Relaxed structures from a DFT study of these cases:
- a 2-atom Pt cluster on Si(111), with one CH3 on each top Si atom
- a single Pt adatom on Si(111), with one CH3 on each top Si atom
- a 3-atom Pt cluster on Si(111), with one CH3 on each top Si atom
- a 4-atom Pt cluster on Si(111), with one CH3 on each top Si atom
- a 5-atom Pt cluster on Si(111), with one CH3 on each top Si atom
- a 6-atom Pt cluster on Si(111), with one CH3 on each top Si atom

They can include metastable forms and reference structures, such as a clean host or a free molecule. Learned potentials proposed many of the starting structures, and made any amorphous part.

A slab (C9H36Pt2Si54, net moment 1.9 μB), relaxed in PBEsol with the first 27 atoms held:
101
Lattice="11.531 0 0 -5.7655 9.9861 0 0 0 29.4" pbc="T T F"
H 1.919 1.111 2
H 5.762 1.111 2
H 9.606 1.111 2
H -0.003 4.44 2
H 3.841 4.44 2
H 7.684 4.44 2
H -1.925 7.769 2
H 1.919 7.769 2
H 5.762 7.769 2
Si 1.919 1.111 3.496
Si 5.762 1.111 3.496
Si 9.606 1.111 3.496
Si -0.003 4.44 3.496
Si 3.841 4.44 3.496
Si 7.684 4.44 3.496
Si -1.925 7.769 3.496
Si 1.919 7.769 3.496
Si 5.762 7.769 3.496
Si 3.841 0.002 4.28
Si 7.684 0.002 4.28
Si 11.528 0.002 4.28
Si 1.919 3.33 4.28
Si 5.762 3.33 4.28
Si 9.606 3.33 4.28
Si -0.003 6.659 4.28
Si 3.841 6.659 4.28
Si 7.684 6.659 4.28
Si 3.841 -0.001 6.626
Si 7.683 -0.001 6.626
Si -1.924 3.333 6.624
Si 1.925 3.33 6.621
Si 5.759 3.333 6.623
Si -0.002 6.659 6.625
Si 3.84 6.66 6.625
Si 7.684 6.66 6.625
Si 5.761 9.984 6.627
Si 0.002 2.221 7.396
Si 3.843 2.217 7.411
Si 7.682 2.223 7.398
Si 1.919 5.547 7.404
Si -1.925 5.551 7.408
Si 5.762 5.551 7.409
Si -3.847 8.878 7.411
Si -0.003 8.877 7.413
Si 3.838 8.877 7.419
Si 0.019 2.235 9.74
Si 7.665 2.234 9.743
Si 1.923 5.551 9.748
Si 3.844 2.22 9.758
Si -1.925 5.553 9.754
Si 5.758 5.552 9.755
Si -3.85 8.875 9.757
Si -0.002 8.874 9.76
Si 3.835 8.861 9.771
Si 1.924 1.107 10.55
Si 9.61 1.124 10.474
Si -0.001 4.448 10.544
Si 3.84 4.439 10.549
Si 7.683 4.448 10.547
Si 5.763 1.103 10.555
Si -1.927 7.77 10.551
Si 1.908 7.758 10.568
Si 5.766 7.766 10.564
C 9.643 1.215 12.388
C -0.002 4.438 12.446
C 7.676 4.453 12.449
C 1.946 1.111 12.451
C 5.783 1.113 12.454
C 3.841 4.437 12.45
C 1.88 7.684 12.459
C -1.934 7.763 12.453
C 5.775 7.75 12.463
H 10.341 0.357 12.711
H 8.561 1.062 12.73
H 10.033 2.187 12.732
H 2.623 0.329 12.829
H 2.3 2.079 12.838
H 6.117 2.088 12.841
H 0.62 3.62 12.84
H 4.488 3.636 12.841
H -1.023 4.312 12.841
H 2.826 4.275 12.844
H 6.658 4.295 12.838
H 0.395 5.385 12.843
H 4.208 5.396 12.848
H 8.041 5.416 12.837
H 2.485 6.84 12.824
H -1.311 6.945 12.847
H 6.384 6.916 12.844
H 0.851 7.548 12.828
H -2.955 7.632 12.842
H 6.462 0.344 12.861
H 0.95 0.919 12.879
H 4.777 0.921 12.858
H 8.319 3.659 12.859
H 4.758 7.649 12.876
H 2.29 8.6 12.942
H -1.536 8.709 12.853
H 6.192 8.684 12.871
Pt 9.317 0.227 14.339
Pt 3.187 8.985 16.278

A slab (C9H36Pt2Si54, net moment 1.9 μB), relaxed in rev-vdW-DF2 with the first 27 atoms held:
101
Lattice="11.531 0 0 -5.7655 9.9861 0 0 0 29.4" pbc="T T F"
H 1.919 1.111 2
H 5.762 1.111 2
H 9.606 1.111 2
H -0.003 4.44 2
H 3.841 4.44 2
H 7.684 4.44 2
H -1.925 7.769 2
H 1.919 7.769 2
H 5.762 7.769 2
Si 1.919 1.111 3.496
Si 5.762 1.111 3.496
Si 9.606 1.111 3.496
Si -0.003 4.44 3.496
Si 3.841 4.44 3.496
Si 7.684 4.44 3.496
Si -1.925 7.769 3.496
Si 1.919 7.769 3.496
Si 5.762 7.769 3.496
Si 3.841 0.002 4.28
Si 7.684 0.002 4.28
Si 11.528 0.002 4.28
Si 1.919 3.33 4.28
Si 5.762 3.33 4.28
Si 9.606 3.33 4.28
Si -0.003 6.659 4.28
Si 3.841 6.659 4.28
Si 7.684 6.659 4.28
Si 3.84 0 6.637
Si 7.682 0 6.637
Si -1.924 3.333 6.636
Si 1.925 3.331 6.633
Si 5.759 3.333 6.635
Si -0.003 6.659 6.636
Si 3.84 6.659 6.637
Si 7.684 6.659 6.637
Si 5.762 9.985 6.638
Si 0.002 2.222 7.419
Si 3.842 2.218 7.435
Si 7.682 2.223 7.421
Si 1.919 5.548 7.428
Si -1.925 5.551 7.432
Si 5.762 5.551 7.433
Si -3.847 8.878 7.434
Si -0.005 8.877 7.433
Si 3.838 8.877 7.437
Si 0.019 2.235 9.772
Si 3.844 2.221 9.793
Si 7.665 2.234 9.775
Si -1.925 5.553 9.788
Si 1.923 5.55 9.783
Si 5.758 5.552 9.789
Si -3.849 8.876 9.791
Si -0.004 8.874 9.79
Si 3.836 8.863 9.799
Si 9.609 1.125 10.509
Si 1.923 1.107 10.591
Si 5.763 1.104 10.593
Si -0.002 4.447 10.585
Si 3.84 4.439 10.591
Si 7.683 4.447 10.588
Si -1.927 7.77 10.592
Si 1.908 7.761 10.599
Si 5.765 7.767 10.6
C 9.643 1.2 12.441
C 1.937 1.109 12.503
C 5.784 1.105 12.504
C -0.005 4.434 12.499
C 3.838 4.439 12.503
C 7.676 4.445 12.501
C 1.88 7.709 12.503
C -1.933 7.763 12.505
C 5.764 7.753 12.51
H 10.335 0.359 12.749
H 8.58 1.04 12.78
H 10.026 2.168 12.792
H 2.599 0.32 12.887
H 6.445 0.321 12.903
H 0.936 0.931 12.923
H 4.777 0.929 12.909
H 2.299 2.071 12.894
H 6.137 2.07 12.898
H 0.611 3.613 12.893
H 4.476 3.635 12.898
H 8.315 3.649 12.908
H -1.024 4.311 12.893
H 2.823 4.285 12.896
H 6.66 4.291 12.891
H 0.395 5.375 12.9
H 4.21 5.393 12.902
H 8.045 5.403 12.895
H -1.319 6.941 12.899
H 2.502 6.889 12.887
H 6.375 6.926 12.898
H -2.954 7.639 12.894
H 0.857 7.56 12.875
H 4.748 7.642 12.914
H -1.53 8.703 12.906
H 6.173 8.688 12.921
H 2.265 8.638 12.961
Pt 9.374 0.25 14.523
Pt 3.287 8.981 16.47

A slab (C9H36Pt3Si54, net moment 0.1 μB), relaxed in r2SCAN+rVV10 with the first 27 atoms held:
102
Lattice="11.531 0 0 -5.7655 9.9861 0 0 0 29.4" pbc="T T F"
H 1.919 1.111 2
H 5.762 1.111 2
H 9.606 1.111 2
H -0.003 4.44 2
H 3.841 4.44 2
H 7.684 4.44 2
H -1.925 7.769 2
H 1.919 7.769 2
H 5.762 7.769 2
Si 1.919 1.111 3.496
Si 5.762 1.111 3.496
Si 9.606 1.111 3.496
Si -0.003 4.44 3.496
Si 3.841 4.44 3.496
Si 7.684 4.44 3.496
Si -1.925 7.769 3.496
Si 1.919 7.769 3.496
Si 5.762 7.769 3.496
Si 3.841 0.002 4.28
Si 7.684 0.002 4.28
Si 11.528 0.002 4.28
Si 1.919 3.33 4.28
Si 5.762 3.33 4.28
Si 9.606 3.33 4.28
Si -0.003 6.659 4.28
Si 3.841 6.659 4.28
Si 7.684 6.659 4.28
Si 3.84 0.002 6.628
Si 7.684 0.001 6.628
Si 11.528 0.002 6.627
Si 1.918 3.33 6.628
Si 5.762 3.333 6.628
Si 9.606 3.33 6.628
Si -0.004 6.659 6.628
Si 3.842 6.657 6.628
Si 7.681 6.658 6.628
Si -0.003 2.221 7.414
Si 3.842 2.222 7.411
Si 7.683 2.222 7.411
Si -1.928 5.55 7.411
Si 1.92 5.55 7.411
Si 5.762 5.549 7.424
Si -3.848 8.876 7.411
Si -0.004 8.878 7.414
Si 3.841 8.876 7.411
Si -0.004 2.22 9.763
Si 3.842 2.222 9.759
Si 7.683 2.221 9.759
Si 1.919 5.55 9.758
Si 5.761 5.549 9.779
Si -1.928 5.551 9.758
Si -3.848 8.877 9.758
Si -0.004 8.878 9.763
Si 3.84 8.876 9.758
Si 1.922 1.11 10.543
Si 9.604 1.108 10.543
Si -0.006 4.443 10.541
Si 5.763 1.112 10.552
Si 3.835 4.438 10.561
Si 7.687 4.437 10.561
Si -1.926 7.769 10.552
Si 1.919 7.768 10.552
Si 5.762 7.774 10.561
C 1.946 1.097 12.442
C 9.588 1.09 12.442
C -0.014 4.468 12.44
C 5.763 1.112 12.459
C 3.815 4.434 12.47
C 7.694 4.423 12.469
C -1.928 7.768 12.458
C 1.919 7.767 12.458
C 5.765 7.788 12.469
H 1.334 0.286 12.844
H 5.171 0.283 12.85
H 8.96 0.282 12.822
H 2.962 0.971 12.821
H 6.777 1.016 12.849
H 5.339 2.04 12.848
H 9.209 2.03 12.85
H 0.99 4.319 12.846
H -0.394 5.419 12.82
H -2.517 6.935 12.847
H 1.327 6.938 12.848
H 2.934 7.669 12.848
H -2.356 8.693 12.849
H 1.499 8.696 12.849
H 10.591 0.953 12.857
H 1.547 2.027 12.861
H 3.191 3.621 12.85
H 7.07 3.614 12.852
H -0.64 3.671 12.854
H 4.822 4.307 12.871
H 8.706 4.275 12.856
H 3.413 5.372 12.856
H 7.311 5.364 12.869
H 5.148 6.979 12.866
H -0.915 7.673 12.851
H 6.777 7.662 12.857
H 5.374 8.734 12.854
Pt 1.186 2.91 15.416
Pt -0.037 0.792 15.48
Pt -1.259 2.911 15.481

A slab (C9H36Pt3Si54, net moment 1 μB), relaxed in r2SCAN+rVV10 with the first 27 atoms held:
102
Lattice="11.531 0 0 -5.7655 9.9861 0 0 0 29.4" pbc="T T F"
H 1.919 1.111 2
H 5.762 1.111 2
H 9.606 1.111 2
H -0.003 4.44 2
H 3.841 4.44 2
H 7.684 4.44 2
H -1.925 7.769 2
H 1.919 7.769 2
H 5.762 7.769 2
Si 1.919 1.111 3.496
Si 5.762 1.111 3.496
Si 9.606 1.111 3.496
Si -0.003 4.44 3.496
Si 3.841 4.44 3.496
Si 7.684 4.44 3.496
Si -1.925 7.769 3.496
Si 1.919 7.769 3.496
Si 5.762 7.769 3.496
Si 3.841 0.002 4.28
Si 7.684 0.002 4.28
Si 11.528 0.002 4.28
Si 1.919 3.33 4.28
Si 5.762 3.33 4.28
Si 9.606 3.33 4.28
Si -0.003 6.659 4.28
Si 3.841 6.659 4.28
Si 7.684 6.659 4.28
Si 3.835 0.001 6.623
Si 7.675 0 6.636
Si 11.514 0.007 6.621
Si 1.927 3.337 6.622
Si 5.787 3.317 6.628
Si 9.601 3.335 6.634
Si 3.838 6.649 6.624
Si -0.029 6.672 6.642
Si 7.681 6.666 6.622
Si 0.006 2.236 7.391
Si 3.851 2.225 7.387
Si 5.764 5.54 7.388
Si -1.94 5.552 7.432
Si 1.894 5.563 7.433
Si -3.864 8.889 7.394
Si -0.015 8.886 7.439
Si 3.829 8.862 7.398
Si 7.702 2.208 7.461
Si 3.87 2.193 9.718
Si 0.041 2.264 9.72
Si 5.799 5.54 9.719
Si 3.818 8.815 9.73
Si -3.888 8.901 9.731
Si 7.726 2.197 9.832
Si 2.052 5.437 9.773
Si -1.955 5.572 9.783
Si -0.042 8.894 9.792
Si 1.935 1.134 10.531
Si 9.694 1.063 10.537
Si 5.75 7.748 10.533
Si 5.758 1.118 10.58
Si 3.962 4.369 10.569
Si 7.676 4.439 10.579
Si -1.994 7.8 10.554
Si -0.185 4.407 10.767
Si 1.853 7.969 10.8
Pt 1.339 5.907 11.881
C 9.999 0.909 12.416
C 2.004 1.171 12.429
H -1.713 3.252 12.352
C 5.783 7.7 12.431
C -2.206 7.862 12.446
H 2.126 9.888 12.357
C 5.623 1.158 12.484
C -0.823 3.863 12.472
C 4.102 4.303 12.457
C 7.549 4.494 12.485
C 2.024 8.816 12.49
H -0.587 1.379 12.665
H 5.032 3.816 12.741
H 4.291 9.848 12.685
H 2.991 0.872 12.779
H 4.855 1.857 12.802
H 1.809 2.179 12.803
H 6.66 5.037 12.797
H -2.531 6.891 12.84
H 6.597 7.067 12.78
H 4.846 7.306 12.832
H -2.937 8.597 12.787
H 5.372 0.176 12.884
H 1.273 0.501 12.879
H 7.481 3.486 12.899
H 3.267 3.755 12.898
H 8.414 4.967 12.942
H 4.09 5.308 12.886
H -1.238 8.3 12.936
H 5.937 8.691 12.854
H 9.23 1.367 13.038
H 6.561 1.457 12.952
H -0.074 3.32 13.045
H -1.072 4.753 13.061
H 2.876 8.431 13.05
H 1.137 8.607 13.097
Pt -0.381 6.907 13.619
Pt 1.632 5.672 14.324

A slab (C9H36Pt3Si54), relaxed in r2SCAN+rVV10 with the first 27 atoms held:
102
Lattice="11.531 0 0 -5.7655 9.9861 0 0 0 29.4" pbc="T T F"
H 1.919 1.111 2
H 5.762 1.111 2
H 9.606 1.111 2
H -0.003 4.44 2
H 3.841 4.44 2
H 7.684 4.44 2
H -1.925 7.769 2
H 1.919 7.769 2
H 5.762 7.769 2
Si 1.919 1.111 3.496
Si 5.762 1.111 3.496
Si 9.606 1.111 3.496
Si -0.003 4.44 3.496
Si 3.841 4.44 3.496
Si 7.684 4.44 3.496
Si -1.925 7.769 3.496
Si 1.919 7.769 3.496
Si 5.762 7.769 3.496
Si 3.841 0.002 4.28
Si 7.684 0.002 4.28
Si 11.528 0.002 4.28
Si 1.919 3.33 4.28
Si 5.762 3.33 4.28
Si 9.606 3.33 4.28
Si -0.003 6.659 4.28
Si 3.841 6.659 4.28
Si 7.684 6.659 4.28
Si 3.821 0.022 6.623
Si 7.737 0.037 6.598
Si 11.48 0.029 6.589
Si 1.908 3.318 6.632
Si 5.761 3.31 6.635
Si 3.851 6.635 6.631
Si -0.007 6.686 6.647
Si 7.674 6.653 6.637
Si 9.582 3.366 6.675
Si -3.907 8.903 7.299
Si 0.041 8.96 7.323
Si -0.027 2.226 7.418
Si 3.838 2.223 7.446
Si 1.911 5.541 7.39
Si 5.77 5.517 7.438
Si 3.849 8.853 7.406
Si 7.667 2.209 7.476
Si -1.93 5.601 7.53
Si 0.214 8.651 9.594
Si -3.922 8.883 9.602
Si 1.928 5.448 9.723
Si 7.587 2.007 9.847
Si -0.019 2.12 9.763
Si 3.825 2.199 9.807
Si 5.8 5.444 9.796
Si 3.929 8.786 9.752
Si -1.948 5.288 9.923
Si -1.905 7.836 9.959
Si 1.913 1.043 10.531
Si 2.063 7.622 10.525
Si 5.841 7.671 10.545
Si 9.593 1.003 10.574
Si 7.648 4.222 10.639
Si 0.06 4.302 10.586
Si 3.827 4.409 10.564
Si 5.623 1.229 10.957
Pt -0.781 9.111 11.616
Pt -2.134 6.717 11.844
C 1.893 0.889 12.42
C 2.026 7.701 12.42
C 5.86 7.701 12.443
C 9.592 1.034 12.474
C 0.138 4.239 12.483
C 3.714 4.517 12.467
C 7.789 4.322 12.554
H 2.826 0.401 12.748
C 5.67 1.897 12.75
H 1.064 0.268 12.756
H 9.329 2.028 12.835
H 5.722 2.978 12.819
H 1.117 3.901 12.822
H 8.787 4.687 12.836
H 3.028 5.309 12.761
H 5.272 6.87 12.837
H 1.322 6.973 12.826
H 3.019 7.508 12.832
H 6.889 7.596 12.812
H 5.436 8.623 12.842
H 1.702 8.689 12.754
H 8.861 0.328 12.872
H 10.568 0.781 12.887
H 1.824 1.853 12.924
H -0.611 3.55 12.876
H 3.356 3.58 12.893
H 4.683 4.73 12.918
H -0.055 5.228 12.908
H 7.671 3.356 13.039
H 7.058 5.01 12.981
H 6.528 1.47 13.277
H 4.768 1.565 13.269
Pt -2.042 8.374 13.802
H 0.047 7.176 14.763
C -0.855 7.622 15.184
H -1.422 6.87 15.745
H -0.581 8.457 15.842

A slab (C9H36Pt3Si54), relaxed in PBEsol with the first 27 atoms held:
102
Lattice="11.531 0 0 -5.7655 9.9861 0 0 0 29.4" pbc="T T F"
H 1.919 1.111 2
H 5.762 1.111 2
H 9.606 1.111 2
H -0.003 4.44 2
H 3.841 4.44 2
H 7.684 4.44 2
H -1.925 7.769 2
H 1.919 7.769 2
H 5.762 7.769 2
Si 1.919 1.111 3.496
Si 5.762 1.111 3.496
Si 9.606 1.111 3.496
Si -0.003 4.44 3.496
Si 3.841 4.44 3.496
Si 7.684 4.44 3.496
Si -1.925 7.769 3.496
Si 1.919 7.769 3.496
Si 5.762 7.769 3.496
Si 3.841 0.002 4.28
Si 7.684 0.002 4.28
Si 11.528 0.002 4.28
Si 1.919 3.33 4.28
Si 5.762 3.33 4.28
Si 9.606 3.33 4.28
Si -0.003 6.659 4.28
Si 3.841 6.659 4.28
Si 7.684 6.659 4.28
Si 3.843 0.006 6.628
Si 7.682 0.003 6.625
Si 11.526 0.003 6.625
Si 1.916 3.331 6.63
Si 5.758 3.325 6.628
Si 9.605 3.326 6.625
Si -3.839 6.654 6.613
Si -0.002 6.662 6.625
Si 3.838 6.662 6.625
Si -0.004 2.22 7.415
Si 3.833 2.223 7.431
Si 7.682 2.22 7.412
Si -1.922 5.546 7.399
Si 1.918 5.55 7.411
Si 5.768 5.552 7.381
Si -3.845 8.871 7.384
Si -0.003 8.881 7.412
Si 3.838 8.881 7.407
Si -1.917 5.547 9.741
Si 5.794 5.562 9.719
Si -3.838 8.854 9.723
Si -0.014 2.228 9.766
Si 3.84 2.225 9.793
Si 7.682 2.219 9.76
Si 1.905 5.56 9.76
Si -0.004 8.886 9.76
Si 3.836 8.883 9.753
Si 1.902 1.08 10.514
Si 7.695 4.441 10.54
Si 3.862 4.485 10.5
Si -1.918 7.761 10.543
Si 5.761 7.774 10.528
Si 5.766 1.114 10.572
Si 9.602 1.111 10.56
Si -0.007 4.444 10.565
Si 1.917 7.777 10.554
C 1.873 0.812 12.422
C 7.686 4.447 12.443
C 4.004 4.612 12.419
C -1.909 7.734 12.444
C 5.745 7.764 12.433
C 5.763 1.099 12.474
C 9.584 1.117 12.463
C -0.063 4.473 12.455
C 1.916 7.771 12.458
H -4.436 9.865 12.627
H 1.235 1.771 12.733
H 3.575 3.547 12.709
H 5.064 4.682 12.706
H 3.406 5.498 12.721
H 2.919 0.748 12.761
H 9.158 2.058 12.845
H 7.04 3.649 12.841
H -0.724 3.682 12.842
H 8.702 4.288 12.837
H -0.443 5.44 12.821
H 7.323 5.41 12.835
H -2.557 6.932 12.831
H 5.099 6.958 12.812
H -0.891 7.553 12.822
H 6.754 7.607 12.846
H 5.353 8.714 12.829
H 5.133 0.282 12.859
H 8.974 0.287 12.853
H 6.781 0.95 12.867
H 10.6 1.025 12.885
H 5.374 2.039 12.899
H 0.933 4.299 12.919
H 1.333 6.925 12.855
H 2.94 7.692 12.855
H -2.258 8.687 12.867
H 1.477 8.701 12.853
Pt 3.036 3.916 14.347
Pt 1.657 1.913 14.431
Pt 1.963 3.247 16.45

A slab (C9H36Pt3Si54, net moment 0.2 μB), relaxed in rev-vdW-DF2 with the first 27 atoms held:
102
Lattice="11.531 0 0 -5.7655 9.9861 0 0 0 29.4" pbc="T T F"
H 1.919 1.111 2
H 5.762 1.111 2
H 9.606 1.111 2
H -0.003 4.44 2
H 3.841 4.44 2
H 7.684 4.44 2
H -1.925 7.769 2
H 1.919 7.769 2
H 5.762 7.769 2
Si 1.919 1.111 3.496
Si 5.762 1.111 3.496
Si 9.606 1.111 3.496
Si -0.003 4.44 3.496
Si 3.841 4.44 3.496
Si 7.684 4.44 3.496
Si -1.925 7.769 3.496
Si 1.919 7.769 3.496
Si 5.762 7.769 3.496
Si 3.841 0.002 4.28
Si 7.684 0.002 4.28
Si 11.528 0.002 4.28
Si 1.919 3.33 4.28
Si 5.762 3.33 4.28
Si 9.606 3.33 4.28
Si -0.003 6.659 4.28
Si 3.841 6.659 4.28
Si 7.684 6.659 4.28
Si 3.841 0.002 6.636
Si 7.684 0.003 6.637
Si 11.527 0.002 6.635
Si 1.918 3.33 6.636
Si 5.764 3.332 6.636
Si 9.606 3.329 6.635
Si -0.004 6.659 6.636
Si 3.84 6.66 6.636
Si 7.68 6.657 6.633
Si -0.003 2.22 7.434
Si 3.842 2.222 7.43
Si 7.684 2.222 7.434
Si -1.929 5.55 7.425
Si 1.919 5.55 7.431
Si 5.759 5.549 7.438
Si -3.848 8.875 7.425
Si -0.003 8.878 7.432
Si 3.84 8.878 7.433
Si -0.005 2.22 9.789
Si 3.843 2.22 9.785
Si 7.688 2.218 9.79
Si -1.929 5.549 9.777
Si 1.918 5.55 9.786
Si 5.759 5.548 9.798
Si -3.847 8.874 9.778
Si -0.003 8.877 9.788
Si 3.84 8.883 9.789
Si 1.921 1.106 10.57
Si 5.764 1.11 10.586
Si 9.608 1.111 10.598
Si -0.008 4.442 10.573
Si 3.834 4.436 10.593
Si 7.685 4.438 10.588
Si -1.926 7.765 10.581
Si 1.92 7.768 10.585
Si 5.762 7.772 10.586
C 1.959 1.086 12.473
C 5.768 1.109 12.501
C 9.607 1.111 12.507
C 3.819 4.448 12.51
C 7.68 4.44 12.503
C -0.041 4.464 12.476
C -1.927 7.76 12.496
C 1.919 7.769 12.501
C 5.765 7.788 12.501
H 2.976 0.89 12.843
H 1.295 0.308 12.881
H 5.163 0.28 12.896
H 8.987 0.292 12.898
H 6.79 0.999 12.891
H 10.62 0.994 12.921
H 1.626 2.042 12.91
H 5.351 2.046 12.896
H 9.209 2.055 12.905
H 7.043 3.635 12.896
H -0.723 3.7 12.879
H 3.136 3.678 12.906
H 0.948 4.25 12.914
H 4.824 4.258 12.916
H 8.693 4.293 12.904
H -0.374 5.44 12.857
H 3.478 5.422 12.888
H 7.296 5.395 12.891
H -2.527 6.926 12.886
H 1.311 6.942 12.894
H 5.121 6.993 12.903
H 6.78 7.635 12.896
H -0.906 7.652 12.889
H 2.939 7.657 12.895
H -2.346 8.695 12.893
H 1.508 8.71 12.892
H 5.396 8.751 12.884
Pt 1.569 3.222 15.4
Pt 0.423 1.056 15.732
Pt -0.865 3.155 15.824

A slab (C9H36Pt3Si54, net moment 0.5 μB), relaxed in PBEsol with the first 27 atoms held:
102
Lattice="11.531 0 0 -5.7655 9.9861 0 0 0 29.4" pbc="T T F"
H 1.919 1.111 2
H 5.762 1.111 2
H 9.606 1.111 2
H -0.003 4.44 2
H 3.841 4.44 2
H 7.684 4.44 2
H -1.925 7.769 2
H 1.919 7.769 2
H 5.762 7.769 2
Si 1.919 1.111 3.496
Si 5.762 1.111 3.496
Si 9.606 1.111 3.496
Si -0.003 4.44 3.496
Si 3.841 4.44 3.496
Si 7.684 4.44 3.496
Si -1.925 7.769 3.496
Si 1.919 7.769 3.496
Si 5.762 7.769 3.496
Si 3.841 0.002 4.28
Si 7.684 0.002 4.28
Si 11.528 0.002 4.28
Si 1.919 3.33 4.28
Si 5.762 3.33 4.28
Si 9.606 3.33 4.28
Si -0.003 6.659 4.28
Si 3.841 6.659 4.28
Si 7.684 6.659 4.28
Si 7.67 -0.001 6.632
Si 11.512 0.014 6.623
Si 1.928 3.331 6.62
Si 5.789 3.313 6.625
Si 9.597 3.336 6.632
Si -3.851 6.673 6.619
Si -0.038 6.674 6.633
Si 3.844 6.652 6.618
Si -1.939 9.982 6.619
Si 0 2.244 7.398
Si 3.853 2.22 7.379
Si 5.767 5.537 7.375
Si -1.945 5.553 7.429
Si 1.891 5.567 7.406
Si -3.873 8.893 7.406
Si -0.021 8.885 7.432
Si 3.825 8.865 7.393
Si 7.701 2.205 7.463
Si 3.872 2.168 9.706
Si 0.041 2.285 9.731
Si 2.141 5.445 9.736
Si 5.833 5.545 9.701
Si 3.805 8.798 9.723
Si -3.883 8.899 9.745
Si 7.72 2.192 9.834
Si -1.954 5.602 9.773
Si -0.076 8.875 9.778
Si 1.925 1.137 10.536
Si 9.686 1.061 10.538
Si 4.014 4.348 10.548
Si 5.744 7.745 10.532
Si 5.76 1.095 10.583
Si 7.697 4.437 10.575
Si -1.997 7.8 10.617
Si -0.239 4.419 10.812
Si 1.813 7.969 10.802
Pt 1.367 5.856 11.824
H 2.112 9.898 12.322
C 9.984 0.923 12.418
C 1.957 1.211 12.432
H -1.805 3.279 12.382
C 4.087 4.283 12.438
C 5.691 7.68 12.427
C 5.582 1.09 12.478
C -0.914 3.909 12.505
C 7.536 4.522 12.472
C -2.23 7.837 12.479
C 2.008 8.816 12.48
H -0.614 1.436 12.674
H 4.989 3.737 12.75
H 6.554 4.926 12.749
H -3.118 7.218 12.707
H 4.314 9.853 12.693
H 5.303 0.082 12.83
H 2.949 0.934 12.816
H 4.805 1.799 12.793
H 1.725 2.232 12.781
H 6.413 6.948 12.815
H 4.686 7.386 12.775
H -2.486 8.863 12.795
H 1.224 0.521 12.873
H 7.627 3.524 12.927
H 3.203 3.776 12.856
H 8.313 5.163 12.913
H 4.114 5.292 12.88
H 5.942 8.653 12.872
H 6.518 1.37 12.983
H 9.184 1.357 13.035
H 2.867 8.434 13.047
H -0.162 3.39 13.116
H -1.183 4.835 13.062
H 1.097 8.606 13.081
Pt -0.585 7.067 13.377
Pt 1.417 5.782 14.25
H -1.207 7.82 14.568

A slab (C9H36Pt3Si54, net moment 1 μB), relaxed in rev-vdW-DF2 with the first 27 atoms held:
102
Lattice="11.531 0 0 -5.7655 9.9861 0 0 0 29.4" pbc="T T F"
H 1.919 1.111 2
H 5.762 1.111 2
H 9.606 1.111 2
H -0.003 4.44 2
H 3.841 4.44 2
H 7.684 4.44 2
H -1.925 7.769 2
H 1.919 7.769 2
H 5.762 7.769 2
Si 1.919 1.111 3.496
Si 5.762 1.111 3.496
Si 9.606 1.111 3.496
Si -0.003 4.44 3.496
Si 3.841 4.44 3.496
Si 7.684 4.44 3.496
Si -1.925 7.769 3.496
Si 1.919 7.769 3.496
Si 5.762 7.769 3.496
Si 3.841 0.002 4.28
Si 7.684 0.002 4.28
Si 11.528 0.002 4.28
Si 1.919 3.33 4.28
Si 5.762 3.33 4.28
Si 9.606 3.33 4.28
Si -0.003 6.659 4.28
Si 3.841 6.659 4.28
Si 7.684 6.659 4.28
Si 3.835 0 6.631
Si 7.677 0 6.644
Si 11.515 0.008 6.63
Si 1.928 3.338 6.631
Si 5.79 3.316 6.636
Si 9.603 3.335 6.642
Si 3.839 6.649 6.633
Si -3.849 6.667 6.63
Si -0.03 6.674 6.65
Si 0.007 2.238 7.41
Si 3.853 2.225 7.402
Si 5.765 5.539 7.403
Si -1.94 5.552 7.449
Si -3.863 8.89 7.412
Si 3.83 8.862 7.417
Si 7.704 2.208 7.478
Si 1.893 5.565 7.451
Si -0.014 8.887 7.456
Si 3.873 2.19 9.739
Si 0.043 2.268 9.748
Si 5.805 5.54 9.741
Si 2.058 5.437 9.803
Si -1.952 5.575 9.806
Si 3.817 8.812 9.758
Si -3.887 8.902 9.757
Si -0.041 8.891 9.817
Si 7.731 2.195 9.857
Si 1.937 1.135 10.562
Si 5.764 1.117 10.611
Si 9.7 1.061 10.569
Si 3.971 4.366 10.601
Si 7.681 4.436 10.61
Si 5.752 7.745 10.566
Si -1.993 7.801 10.588
Si -0.189 4.407 10.806
Si 1.853 7.971 10.837
Pt 1.344 5.901 11.924
H -1.73 3.246 12.397
H 2.124 9.901 12.401
C 10.006 0.91 12.458
C 2.004 1.173 12.47
C 5.631 1.158 12.524
C -0.837 3.865 12.516
C 4.113 4.29 12.496
C 7.556 4.491 12.525
C 5.785 7.688 12.472
C -2.204 7.867 12.488
C 2.035 8.82 12.534
H -0.58 1.393 12.711
H 4.31 9.842 12.731
H 2.998 0.878 12.826
H 4.842 1.844 12.845
H 1.798 2.187 12.847
H 5.051 3.802 12.782
H 6.647 5.013 12.84
H 6.612 7.058 12.823
H -2.933 8.616 12.827
H 5.404 0.164 12.93
H 1.271 0.491 12.92
H 7.522 3.476 12.947
H 3.272 3.732 12.933
H 4.093 5.3 12.931
H -2.545 6.894 12.884
H 4.846 7.277 12.872
H 5.929 8.687 12.903
H 6.571 1.486 12.99
H 8.414 4.999 12.98
H -1.222 8.314 12.979
H 9.223 1.363 13.082
H -0.079 3.325 13.097
H -1.089 4.767 13.102
H 2.903 8.437 13.086
H 1.149 8.598 13.153
Pt -0.388 6.921 13.684
Pt 1.642 5.67 14.39
